Relaxed structures: Ag3Sn with Zn on 9 of 18 Ag sites and Bi on 1 of 6 Sn sites

The cell and atoms relaxed within their starting symmetry. The learned potential PET-MAD chose the sites of any additives.

The crystal (Ag9BiSn5Zn9), relaxed in r2SCAN:
24
Lattice="7.4388 -0.4845 0.793 2.9076 6.5419 0.0306 1.5161 1.0869 9.2327" pbc="T T T"
Ag 4.462 4.577 0.567
Ag 2.481 2.647 1.105
Zn 4.28 0.762 1.537
Bi 6.894 2.192 1.691
Zn 1.648 0.308 2.102
Ag 6.413 4.985 2.623
Sn 9.392 4.957 2.764
Zn 4.287 3.275 3.061
Zn 9.124 2.418 4.416
Sn 4.144 0.655 4.507
Ag 7.211 0.542 4.588
Ag 4.608 5.575 4.742
Sn 6.518 3.307 5.285
Ag 3.387 3.211 5.724
Zn 9.215 4.791 5.685
Zn 1.437 1.406 5.893
Zn 6.04 0.804 6.948
Ag 6.994 5.557 7.073
Sn 3.873 5.42 7.611
Zn 8.605 3.476 7.923
Ag 5.819 3.181 8.174
Sn 3.361 1.622 8.306
Ag 7.687 1.129 9.038
Zn 8.656 5.852 9.253
